Relaxed structures from a DFT study of interstitial H in amorphous InGaZnO4

They can include metastable forms and reference structures, such as a clean host or a free molecule. Learned potentials proposed many of the starting structures, and made any amorphous part.

A periodic cell (Ga24HIn24O96Zn24, charge +1), relaxed in r2SCAN:
169
Lattice="12.9211 0 0 0 12.9211 0 0 0 12.9211" pbc="T T T"
O 11.338 3.398 0.034
O 10.714 6.853 0.029
O 3.611 12.353 0.058
O 8.242 3.622 0.192
Zn 11.903 5.255 0.171
Ga 8.882 6.872 0.155
O 9.063 11.47 0.261
In 3.73 4.738 0.437
O 2.867 6.787 0.453
Ga 9.995 0.065 0.62
O 5.958 7.902 0.582
Ga 4.139 8.224 0.761
O 1.243 11.245 0.835
O 5.804 4.914 1.017
O 6.397 1.52 1.081
O 11.417 9.729 1.058
O 3.483 2.509 1.301
In 7.493 9.852 1.267
O 9.6 1.682 1.39
O 0.552 2.563 1.413
In 12.105 7.847 1.508
Ga 12.507 11.091 1.523
Ga 7.888 2.448 1.6
O 3.682 9.739 1.649
O 11.499 12.668 1.629
O 12.855 5.863 1.72
O 8.133 6.508 1.84
Ga 6.23 6.508 1.947
In 2.909 11.606 2.024
In 11.501 2.673 2.054
Zn 1.725 6.556 2.215
Ga 2.016 3.214 2.266
Zn 4.893 1.553 2.364
O 2.829 4.912 2.371
O 4.53 7.311 2.567
O 0.926 8.351 2.687
O 6.145 10.077 2.831
O 10.663 4.323 2.935
O 8.825 9.873 2.953
O 3.729 0.168 3.13
Zn 9.307 5.631 3.098
O 10.784 7.228 3.233
O 8.074 2.935 3.324
O 12.586 10.951 3.383
In 4.221 9.219 3.638
O 4.929 2.898 3.74
Zn 12.053 5.5 3.661
O 6.207 5.903 3.898
Ga 9.828 8.638 3.915
In 11.329 12.606 3.857
O 9.207 0.246 4.013
O 11.6 1.782 3.958
Zn 4.074 6.003 3.954
Ga 0.863 9.681 3.979
O 2.51 10.613 3.991
O 1.849 2.907 4.059
Ga 7.252 9.716 4.241
Zn 9.624 2.228 4.308
O 1.081 5.999 4.279
In 6.63 3.875 4.382
H 1.471 5.133 4.491
O 8.148 8.147 4.685
Ga 3.508 3.07 4.908
O 8.606 5.295 4.999
In 2.933 12.765 5.022
O 0.91 0.269 5.148
O 3.348 7.695 5.071
Ga 7.363 6.649 5.227
Ga 7.91 12.74 5.186
O 5.517 9.428 5.294
O 6.148 0.167 5.438
In 0.227 2.448 5.363
O 3.785 4.82 5.444
O 10.629 9.431 5.361
O 12.022 4.428 5.451
Ga 1.631 7.268 5.559
O 0.526 8.735 5.598
O 7.795 10.877 5.598
O 11.281 12.316 5.896
O 3.599 1.628 6.051
O 9.577 2.728 6.171
O 6.399 3.454 6.35
In 10.111 4.733 6.478
In 9.802 11.022 6.474
Zn 4.677 8.052 6.577
In 5.643 11.199 6.578
O 3.584 11.62 6.608
Ga 12.899 12.653 6.678
O 1.618 3.579 6.786
O 6.457 6.895 6.815
In 11.715 8.465 6.926
O 8.666 12.823 6.945
In 5.687 1.597 6.954
Zn 0.115 4.859 7.098
O 10.406 6.822 7.06
O 1.275 6.417 7.17
O 12.893 1.483 7.272
In 3.183 5.079 7.412
Ga 9.116 1.597 7.489
Zn 6.658 4.974 7.499
O 0.48 11.193 7.633
Zn 2.319 10.816 7.725
Zn 2.374 2.123 7.88
O 3.701 7.07 7.991
O 5.468 9.629 7.996
O 10.699 10.06 8.061
O 11.522 4.314 8.217
O 8.498 5.062 8.204
O 5.801 12.597 8.196
Zn 6.723 8.219 8.335
O 7.563 1.944 8.489
O 4.403 2.035 8.519
Ga 9.35 6.702 8.607
Zn 12.013 2.374 8.667
O 5.184 4.947 8.693
Zn 1.762 7.745 8.669
O 10.274 1.515 8.89
O 12.759 8.349 8.918
O 2.721 9.421 8.929
O 8.447 8.26 9.033
O 2.143 0.548 9.09
Zn 7.371 0.093 9.237
O 2.732 4.012 9.201
In 12.421 10.431 9.402
In 4.207 0.194 9.528
Zn 9.424 9.837 9.54
Zn 8.131 3.529 9.565
Ga 4.423 9.628 9.567
O 11.973 12.522 9.847
In 4.394 6.479 9.938
O 8.937 11.81 9.915
O 10.437 6.365 10.001
In 4.678 3.419 10.06
Ga 11.246 4.632 10.076
Ga 10.291 0.21 10.153
O 5.561 8.201 10.185
Ga 0.817 0.039 10.268
O 12.661 3.139 10.345
O 2.254 6.641 10.396
O 4.184 11.228 10.496
O 9.729 3.711 10.633
In 1.364 4.594 10.569
O 1.094 11.147 10.579
O 10.904 9.585 10.823
In 11.793 7.621 10.921
O 6.681 3.323 10.982
O 6.605 0.046 11.106
O 4.369 1.626 11.22
O 12.548 5.576 11.203
O 4.755 5.096 11.498
Zn 7.919 11.633 11.634
Zn 6.776 8.219 11.741
O 9.993 0.964 11.838
O 7.655 6.257 11.825
O 0.99 0.901 11.869
Ga 1.974 7.603 11.957
O 3.319 8.914 11.957
In 2.419 10.779 12.034
Zn 6.236 1.675 12.066
Zn 5.258 11.758 12.124
Ga 9.716 2.847 12.238
O 2.163 3.682 12.242
Zn 0.117 2.579 12.293
Ga 6.767 4.717 12.293
O 0.315 8.157 12.35
O 6.564 10.401 12.355
In 2.821 1.486 12.573
Zn 10.149 9.859 12.589
O 8.57 8.688 12.737

A periodic cell (Ga24HIn24O96Zn24, charge +1), relaxed in HSE06:
169
Lattice="12.9211 0 0 0 12.9211 0 0 0 12.9211" pbc="T T T"
O 11.336 3.398 0.033
O 10.698 6.859 0.03
O 3.602 12.339 0.051
O 8.24 3.597 0.182
Zn 11.891 5.266 0.16
Ga 8.869 6.88 0.168
O 9.073 11.475 0.264
In 3.719 4.747 0.429
O 2.863 6.794 0.457
Ga 10.002 0.07 0.619
O 5.922 7.872 0.573
Ga 4.124 8.226 0.774
O 1.248 11.243 0.844
O 5.787 4.911 1.002
O 11.435 9.724 1.045
O 6.402 1.522 1.089
O 3.464 2.48 1.299
In 7.526 9.893 1.282
O 9.608 1.675 1.407
O 0.537 2.572 1.416
In 12.09 7.845 1.511
Ga 12.512 11.084 1.53
Ga 7.897 2.439 1.603
O 11.496 12.653 1.624
O 12.835 5.873 1.717
O 3.695 9.736 1.674
O 8.116 6.487 1.839
Ga 6.218 6.5 1.937
In 2.91 11.591 2.027
In 11.497 2.686 2.053
Zn 1.707 6.547 2.205
Ga 2.011 3.203 2.259
O 2.812 4.899 2.343
Zn 4.883 1.547 2.365
O 4.538 7.31 2.587
O 0.901 8.35 2.687
O 6.166 10.069 2.823
O 10.665 4.321 2.935
O 8.839 9.887 2.968
O 3.735 0.138 3.134
Zn 9.298 5.619 3.104
O 10.77 7.233 3.226
O 8.07 2.955 3.319
O 12.584 10.959 3.384
In 4.229 9.222 3.646
O 4.914 2.893 3.744
Zn 12.046 5.51 3.659
In 11.309 12.614 3.829
O 11.603 1.778 3.946
O 6.211 5.874 3.902
Ga 9.816 8.631 3.921
O 9.202 0.256 4.02
Zn 4.09 6.013 3.982
Ga 0.856 9.679 3.974
O 2.504 10.597 3.984
O 1.842 2.915 4.057
Ga 7.253 9.724 4.245
Zn 9.624 2.236 4.315
O 1.087 6.002 4.279
In 6.612 3.855 4.379
H 1.473 5.139 4.489
O 8.125 8.139 4.653
Ga 3.495 3.074 4.912
O 8.622 5.307 5.014
In 2.943 12.774 5.019
O 3.349 7.703 5.082
O 0.94 0.288 5.162
Ga 7.364 6.64 5.218
Ga 7.925 12.733 5.202
O 5.515 9.457 5.287
In 0.225 2.447 5.355
O 12.021 4.423 5.449
O 10.609 9.395 5.381
O 6.17 0.165 5.47
O 3.772 4.816 5.457
Ga 1.63 7.272 5.557
O 0.518 8.73 5.596
O 7.81 10.876 5.6
O 11.303 12.269 5.847
O 3.614 1.631 6.048
O 9.574 2.733 6.182
O 6.397 3.448 6.343
In 10.117 4.731 6.481
In 9.82 11.014 6.46
Zn 4.679 8.059 6.582
In 5.638 11.209 6.582
O 3.587 11.618 6.586
Ga 12.893 12.661 6.656
O 1.623 3.567 6.793
O 6.459 6.899 6.802
In 11.712 8.46 6.933
O 8.707 12.816 6.937
In 5.687 1.602 6.96
Zn 0.12 4.853 7.086
O 10.43 6.81 7.073
O 12.832 1.487 7.237
O 1.285 6.415 7.163
In 3.174 5.087 7.416
Ga 9.128 1.59 7.494
Zn 6.653 4.977 7.492
O 0.478 11.232 7.649
Zn 2.31 10.828 7.705
Zn 2.404 2.127 7.88
O 3.706 7.058 7.997
O 5.485 9.631 7.986
O 10.711 10.071 8.052
O 11.525 4.318 8.216
O 8.496 5.068 8.206
O 5.79 12.603 8.202
Zn 6.732 8.216 8.335
O 7.576 1.936 8.487
O 4.414 2.039 8.526
Ga 9.361 6.695 8.607
Zn 12.005 2.382 8.662
O 5.19 4.951 8.702
Zn 1.766 7.745 8.675
O 10.277 1.5 8.897
O 12.76 8.365 8.911
O 2.737 9.422 8.89
O 8.462 8.258 9.013
O 2.15 0.556 9.093
Zn 7.359 0.097 9.249
O 2.739 4.037 9.206
In 12.423 10.437 9.399
In 4.206 0.204 9.533
Ga 4.426 9.635 9.543
Zn 9.439 9.837 9.527
Zn 8.135 3.533 9.567
In 4.392 6.476 9.936
O 8.934 11.812 9.927
O 11.973 12.512 9.884
O 10.452 6.366 9.997
In 4.678 3.428 10.059
Ga 11.258 4.633 10.071
Ga 10.292 0.204 10.162
O 5.542 8.204 10.184
Ga 0.823 0.034 10.265
O 12.677 3.146 10.338
O 2.26 6.648 10.406
O 4.187 11.229 10.476
O 9.742 3.709 10.627
In 1.373 4.595 10.578
O 1.104 11.145 10.57
O 10.909 9.575 10.817
In 11.797 7.619 10.913
O 6.672 3.335 10.983
O 6.6 0.048 11.119
O 4.365 1.633 11.213
O 12.555 5.573 11.193
O 4.734 5.095 11.491
Zn 7.917 11.645 11.647
O 9.988 0.967 11.844
O 7.65 6.26 11.84
Zn 6.751 8.234 11.765
O 1.01 0.904 11.858
Ga 1.971 7.609 11.962
O 3.289 8.935 11.988
In 2.404 10.792 12.038
Zn 6.234 1.682 12.071
Zn 5.252 11.739 12.11
Ga 9.722 2.852 12.23
O 2.167 3.683 12.243
Zn 0.124 2.577 12.292
Ga 6.767 4.718 12.296
O 0.304 8.134 12.34
O 6.574 10.402 12.378
In 2.83 1.48 12.565
Zn 10.155 9.846 12.589
O 8.561 8.695 12.771

A periodic cell (Ga24HIn24O96Zn24, net moment 1 μB), relaxed in r2SCAN:
169
Lattice="12.9211 0 0 0 12.9211 0 0 0 12.9211" pbc="T T T"
O 11.331 3.39 0.006
O 10.708 6.84 0.009
Zn 11.918 5.25 0.13
O 3.608 12.324 0.082
Ga 8.882 6.849 0.192
O 8.319 3.665 0.289
O 9.077 11.472 0.254
In 3.714 4.7 0.496
O 2.851 6.756 0.504
Ga 9.999 0.069 0.624
O 5.953 7.882 0.642
Ga 4.12 8.18 0.813
O 1.242 11.245 0.873
O 5.813 4.871 1.128
O 11.403 9.723 1.063
O 6.441 1.494 1.157
O 3.462 2.471 1.33
In 7.44 9.784 1.295
O 9.616 1.643 1.475
O 0.527 2.614 1.459
In 12.108 7.842 1.514
Ga 12.495 11.079 1.534
Ga 7.931 2.449 1.646
O 12.89 5.888 1.625
O 11.496 12.655 1.638
O 3.673 9.708 1.687
O 8.138 6.523 1.886
Ga 6.233 6.479 2.014
In 2.921 11.582 2.047
In 11.465 2.698 2.06
Ga 2.004 3.183 2.337
Zn 1.686 6.524 2.343
Zn 4.903 1.52 2.378
O 2.848 4.859 2.423
O 4.512 7.279 2.607
O 0.934 8.435 2.637
O 10.755 4.409 2.932
O 6.104 10.046 2.873
O 8.771 9.927 2.973
Zn 9.396 5.715 3.129
O 3.765 0.127 3.158
O 10.757 7.313 3.208
O 8.107 2.917 3.379
O 12.567 10.961 3.398
Zn 12.208 5.428 3.695
In 4.2 9.176 3.676
O 4.982 2.831 3.773
Zn 3.967 5.931 3.945
O 6.194 5.893 3.935
Ga 9.808 8.701 3.908
In 11.324 12.597 3.878
O 11.58 1.774 3.967
Ga 0.852 9.696 3.975
O 2.513 10.615 4.033
O 9.191 0.194 4.086
O 1.898 2.727 4.099
O 1.02 6.033 4.213
Ga 7.222 9.737 4.286
Zn 9.615 2.155 4.37
In 6.652 3.879 4.402
O 8.136 8.173 4.7
Ga 3.549 3.01 4.906
O 8.619 5.318 4.991
In 2.934 12.734 5.032
O 3.307 7.623 5.07
O 0.908 0.22 5.152
Ga 7.363 6.662 5.227
O 5.479 9.433 5.346
Ga 7.869 12.746 5.25
In 0.223 2.427 5.371
Ga 1.517 7.225 5.449
O 10.595 9.497 5.364
O 6.11 0.17 5.501
O 12.01 4.319 5.499
O 3.855 4.737 5.459
O 0.524 8.788 5.61
O 7.753 10.883 5.664
O 11.292 12.34 5.937
O 3.577 1.595 6.098
O 9.523 2.715 6.204
O 6.375 3.46 6.375
In 10.091 4.717 6.477
In 9.785 11.072 6.51
Zn 4.629 8.041 6.605
H 2.995 9.192 6.607
In 5.619 11.181 6.658
O 3.56 11.674 6.703
Ga 0.013 12.603 6.698
O 6.436 6.899 6.806
In 11.72 8.521 6.907
In 5.684 1.606 7.021
O 1.581 3.571 6.965
O 10.492 6.834 7.021
O 8.633 12.855 7.003
Zn 0.061 4.901 7.086
O 1.251 6.451 7.16
O 0.058 1.44 7.295
In 3.019 5.101 7.295
Zn 6.644 5.009 7.458
Zn 2.322 10.48 7.51
Ga 9.07 1.64 7.569
O 0.55 11.156 7.657
Zn 2.343 1.965 7.792
O 3.833 6.901 8.005
O 8.572 5.108 8.099
O 5.444 9.605 8.076
O 10.718 10.098 8.07
O 11.513 4.296 8.222
O 5.783 12.611 8.251
Zn 6.671 8.144 8.407
Ga 9.391 6.742 8.54
O 7.522 1.988 8.566
O 4.35 2.055 8.555
Zn 12.04 2.368 8.649
Zn 1.721 7.67 8.731
O 10.305 1.503 8.893
O 12.742 8.351 8.924
O 8.454 8.283 8.957
O 2.68 9.329 9.008
O 2.119 0.599 9.197
O 5.926 4.928 9.195
Zn 7.353 0.121 9.299
O 3.099 4.404 9.296
In 12.442 10.426 9.424
In 4.157 0.158 9.548
Zn 9.426 9.839 9.535
Zn 7.962 3.753 9.593
Ga 4.393 9.545 9.647
In 4.418 6.278 9.95
O 8.928 11.817 9.931
O 11.962 12.514 9.876
O 10.429 6.392 9.973
In 4.839 3.352 10.114
Ga 11.231 4.653 10.052
Ga 10.28 0.215 10.175
O 5.519 8.101 10.226
Ga 0.789 0.041 10.34
O 12.749 3.131 10.307
O 2.246 6.654 10.44
In 1.429 4.579 10.518
O 4.148 11.18 10.517
O 9.687 3.751 10.588
O 1.071 11.15 10.639
O 10.888 9.583 10.829
In 11.787 7.619 10.926
O 12.561 5.56 11.147
O 6.59 12.9 11.146
O 4.383 1.568 11.248
O 6.746 3.197 11.181
O 4.784 5.002 11.629
Zn 7.913 11.574 11.651
Zn 6.742 8.126 11.774
O 0.955 0.891 11.949
O 9.962 0.997 11.851
O 7.637 6.213 11.892
Ga 1.967 7.579 12.008
O 3.319 8.893 12.004
In 2.397 10.742 12.076
Zn 5.236 11.698 12.131
Zn 6.24 1.567 12.162
Ga 9.692 2.893 12.191
O 2.141 3.646 12.225
Zn 0.157 2.63 12.311
O 0.31 8.183 12.338
Ga 6.747 4.675 12.392
O 6.548 10.354 12.378
In 2.817 1.463 12.583
Zn 10.128 9.843 12.601
O 8.554 8.663 12.76

A periodic cell (Ga24HIn24O96Zn24, net moment 1 μB), relaxed in HSE06:
169
Lattice="12.9211 0 0 0 12.9211 0 0 0 12.9211" pbc="T T T"
O 11.342 3.393 0.014
O 10.694 6.848 0.014
Zn 11.906 5.265 0.129
O 3.599 12.314 0.076
Ga 8.872 6.859 0.204
O 8.307 3.642 0.271
O 9.098 11.485 0.25
In 3.706 4.714 0.485
O 2.855 6.763 0.506
Ga 10.012 0.078 0.622
O 5.938 7.883 0.659
Ga 4.111 8.184 0.837
O 1.245 11.25 0.877
O 5.795 4.881 1.105
O 11.424 9.722 1.054
O 6.443 1.502 1.155
O 3.453 2.452 1.326
In 7.425 9.781 1.309
O 9.628 1.65 1.475
O 0.526 2.609 1.461
In 12.093 7.844 1.524
Ga 12.502 11.076 1.542
Ga 7.936 2.444 1.645
O 12.873 5.902 1.629
O 11.498 12.648 1.636
O 3.673 9.7 1.725
O 8.128 6.499 1.885
Ga 6.225 6.468 2.017
In 2.919 11.567 2.05
In 11.476 2.707 2.062
Ga 2.009 3.174 2.329
Zn 1.671 6.525 2.335
Zn 4.896 1.513 2.381
O 2.84 4.851 2.401
O 4.518 7.274 2.633
O 0.906 8.441 2.641
O 10.767 4.404 2.931
O 6.102 10.043 2.881
O 8.761 9.922 2.974
Zn 9.401 5.706 3.135
O 3.761 0.103 3.158
O 10.74 7.321 3.199
O 8.1 2.929 3.373
O 12.562 10.973 3.402
Zn 12.217 5.429 3.698
In 4.197 9.178 3.696
O 4.964 2.829 3.777
O 6.207 5.862 3.937
Ga 9.789 8.695 3.91
In 11.302 12.605 3.853
O 11.585 1.769 3.958
Zn 3.955 5.923 3.952
Ga 0.836 9.698 3.979
O 2.499 10.608 4.03
O 9.186 0.205 4.081
O 1.891 2.739 4.096
O 1.035 6.043 4.213
Ga 7.214 9.734 4.29
Zn 9.615 2.166 4.372
In 6.633 3.855 4.399
O 8.113 8.159 4.673
Ga 3.534 3.013 4.914
O 8.646 5.321 5.008
In 2.94 12.73 5.029
O 3.298 7.654 5.096
O 0.934 0.238 5.173
Ga 7.375 6.641 5.22
O 5.478 9.439 5.348
Ga 7.882 12.732 5.253
In 0.223 2.424 5.364
O 10.569 9.462 5.38
O 6.132 0.162 5.523
O 12.011 4.311 5.498
O 3.845 4.735 5.472
Ga 1.511 7.23 5.456
O 0.494 8.776 5.606
O 7.764 10.876 5.659
O 11.298 12.306 5.893
O 3.591 1.592 6.092
O 9.536 2.712 6.214
O 6.388 3.441 6.368
In 10.1 4.71 6.489
H 2.85 9.23 6.465
In 9.797 11.058 6.496
Zn 4.668 8.005 6.595
In 5.621 11.182 6.659
O 3.577 11.656 6.669
Ga 12.914 12.619 6.681
O 6.464 6.883 6.803
In 11.708 8.513 6.917
In 5.684 1.601 7.019
O 1.594 3.56 6.955
O 10.501 6.822 7.044
O 8.666 12.837 6.988
Zn 0.07 4.885 7.078
O 1.251 6.446 7.158
O 0.008 1.452 7.27
In 3.01 5.105 7.302
Zn 6.66 4.989 7.468
Ga 9.091 1.616 7.562
Zn 2.306 10.584 7.578
O 0.513 11.193 7.673
Zn 2.374 1.969 7.787
O 3.829 6.897 7.996
O 8.581 5.09 8.121
O 5.479 9.607 8.065
O 10.712 10.098 8.065
O 11.519 4.303 8.226
O 5.779 12.615 8.252
Zn 6.686 8.135 8.41
O 7.549 1.969 8.56
O 4.37 2.059 8.557
Ga 9.401 6.723 8.556
Zn 12.033 2.378 8.652
Zn 1.726 7.689 8.725
O 10.312 1.483 8.898
O 12.741 8.369 8.921
O 8.466 8.264 8.967
O 2.72 9.33 8.957
O 2.136 0.578 9.172
O 5.863 4.947 9.165
Zn 7.349 0.113 9.306
O 3.067 4.398 9.294
In 12.427 10.43 9.428
Zn 9.432 9.833 9.534
In 4.173 0.175 9.557
Zn 8.01 3.703 9.597
Ga 4.41 9.56 9.615
In 4.404 6.294 9.94
O 8.927 11.819 9.947
O 11.966 12.503 9.919
O 10.452 6.387 9.979
In 4.827 3.376 10.104
Ga 11.255 4.652 10.058
Ga 10.284 0.209 10.186
O 5.504 8.111 10.227
Ga 0.807 0.03 10.322
O 12.764 3.149 10.304
O 2.255 6.669 10.445
In 1.437 4.592 10.54
O 4.157 11.187 10.496
O 9.719 3.742 10.599
O 1.089 11.141 10.616
O 10.889 9.574 10.832
In 11.792 7.62 10.928
O 4.377 1.588 11.24
O 6.735 3.223 11.157
O 12.572 5.564 11.153
O 6.583 12.911 11.156
O 4.764 5.012 11.616
Zn 7.909 11.599 11.678
Zn 6.721 8.128 11.792
O 0.989 0.898 11.916
O 9.97 1.002 11.856
O 7.63 6.224 11.904
Ga 1.97 7.592 12.014
O 3.296 8.918 12.047
In 2.385 10.758 12.075
Zn 5.23 11.689 12.119
Zn 6.241 1.593 12.155
Ga 9.71 2.894 12.204
O 2.146 3.654 12.234
Zn 0.167 2.625 12.309
O 0.306 8.167 12.329
Ga 6.74 4.685 12.381
O 6.554 10.366 12.404
In 2.829 1.461 12.58
Zn 10.127 9.84 12.614
O 8.543 8.67 12.788

A periodic cell (Ga24HIn24O96Zn24, charge -1), relaxed in r2SCAN:
169
Lattice="12.9211 0 0 0 12.9211 0 0 0 12.9211" pbc="T T T"
O 11.332 3.398 0.007
Zn 11.924 5.258 0.112
O 3.623 12.329 0.11
Ga 8.896 6.848 0.177
O 9.129 11.474 0.238
O 8.322 3.648 0.29
In 3.716 4.708 0.488
O 2.864 6.755 0.498
Ga 10.031 0.073 0.612
O 5.987 7.895 0.62
Ga 4.144 8.178 0.816
O 1.265 11.24 0.874
O 11.423 9.727 1.049
O 5.821 4.865 1.117
O 6.438 1.489 1.173
O 3.461 2.457 1.329
In 7.406 9.738 1.295
O 9.625 1.634 1.479
O 0.525 2.636 1.461
In 12.117 7.844 1.505
Ga 12.514 11.083 1.52
O 12.897 5.89 1.607
O 11.525 12.667 1.635
Ga 7.937 2.434 1.651
O 3.662 9.687 1.711
O 8.149 6.519 1.869
Ga 6.249 6.47 2.004
In 11.464 2.703 2.06
In 2.933 11.57 2.068
Ga 2.011 3.184 2.334
Zn 1.688 6.519 2.348
Zn 4.893 1.496 2.39
O 2.859 4.857 2.418
O 4.559 7.262 2.567
O 0.945 8.433 2.616
O 10.754 4.418 2.924
O 6.078 10.028 2.882
O 8.743 9.936 2.958
Zn 9.401 5.733 3.137
O 3.764 0.112 3.196
O 10.741 7.336 3.187
O 8.114 2.901 3.383
O 12.569 10.958 3.387
Zn 12.207 5.411 3.692
In 4.184 9.137 3.686
O 4.987 2.823 3.766
Zn 3.993 5.912 3.935
O 6.207 5.873 3.926
Ga 9.782 8.716 3.893
In 11.343 12.596 3.883
O 11.585 1.775 3.967
Ga 0.845 9.686 3.966
O 9.203 0.182 4.093
O 1.896 2.735 4.095
O 2.506 10.607 4.056
O 1.001 6.012 4.205
Ga 7.187 9.742 4.302
Zn 9.62 2.142 4.381
In 6.656 3.868 4.403
O 8.104 8.169 4.665
Ga 3.552 2.999 4.899
O 8.631 5.326 4.985
O 3.296 7.536 4.952
In 2.948 12.698 5.087
O 0.921 0.219 5.159
Ga 7.354 6.658 5.235
Ga 7.868 12.741 5.25
In 0.231 2.424 5.376
Ga 1.517 7.228 5.423
O 5.438 9.464 5.369
O 10.553 9.502 5.36
O 6.112 0.175 5.499
O 12.004 4.312 5.504
O 3.893 4.709 5.466
O 0.431 8.728 5.533
O 7.743 10.883 5.673
O 11.314 12.33 5.94
O 3.577 1.602 6.098
O 9.533 2.718 6.208
O 6.421 3.436 6.376
In 10.09 4.724 6.481
In 9.786 11.084 6.512
H 2.794 9.096 6.621
Zn 4.333 8.254 6.654
In 5.593 11.199 6.687
Ga 0.037 12.591 6.711
O 6.479 6.863 6.823
O 3.565 11.773 6.842
In 11.706 8.521 6.893
In 5.683 1.604 7.02
O 1.578 3.581 6.954
O 10.471 6.842 7.021
O 8.645 12.867 6.992
Zn 0.069 4.919 7.074
O 1.268 6.461 7.145
O 0.059 1.439 7.295
In 3.031 5.113 7.277
Zn 6.65 5.002 7.453
Zn 2.352 10.381 7.506
Ga 9.066 1.649 7.573
O 0.577 11.143 7.66
Zn 2.337 1.981 7.789
O 3.839 6.904 8.013
O 8.586 5.098 8.111
O 5.401 9.625 8.109
O 10.723 10.1 8.065
O 11.527 4.306 8.222
Zn 6.626 8.145 8.328
O 5.823 12.628 8.27
O 4.341 2.045 8.545
Ga 9.361 6.758 8.536
O 7.529 1.998 8.58
Zn 12.046 2.373 8.65
Zn 1.765 7.706 8.716
O 10.303 1.521 8.898
O 8.415 8.298 8.943
O 12.748 8.348 8.907
O 2.089 0.644 9.226
O 5.933 4.895 9.193
O 2.648 9.347 9.202
Zn 7.356 0.151 9.346
O 3.104 4.394 9.279
In 12.474 10.428 9.411
In 4.112 0.121 9.471
Zn 9.429 9.83 9.525
Zn 7.952 3.764 9.595
Ga 4.379 9.535 9.711
O 11.96 12.526 9.846
In 4.431 6.268 9.941
O 8.937 11.818 9.928
Ga 11.219 4.676 10.038
O 10.42 6.417 9.962
In 4.832 3.331 10.112
Ga 10.282 0.217 10.166
O 5.531 8.086 10.228
O 12.762 3.126 10.308
Ga 0.766 0.066 10.364
O 2.26 6.635 10.445
In 1.435 4.58 10.505
O 4.172 11.211 10.543
O 9.685 3.769 10.59
O 1.027 11.185 10.703
O 10.898 9.585 10.814
In 11.813 7.629 10.896
O 12.556 5.561 11.126
O 4.39 1.537 11.23
O 6.744 3.189 11.185
O 6.65 12.918 11.192
O 4.79 4.992 11.622
Zn 6.767 8.106 11.743
Zn 7.94 11.56 11.664
O 9.989 1.008 11.845
O 7.656 6.194 11.881
O 0.946 0.902 11.978
Ga 1.994 7.59 11.996
O 3.354 8.899 12.031
In 2.424 10.749 12.06
Zn 5.26 11.748 12.137
Zn 6.232 1.577 12.18
Ga 9.7 2.897 12.184
O 2.152 3.646 12.216
Zn 0.168 2.65 12.317
O 0.329 8.18 12.319
Ga 6.752 4.666 12.387
O 6.554 10.38 12.396
In 2.829 1.452 12.573
Zn 10.141 9.837 12.59
O 8.56 8.661 12.738
O 10.719 6.846 12.918
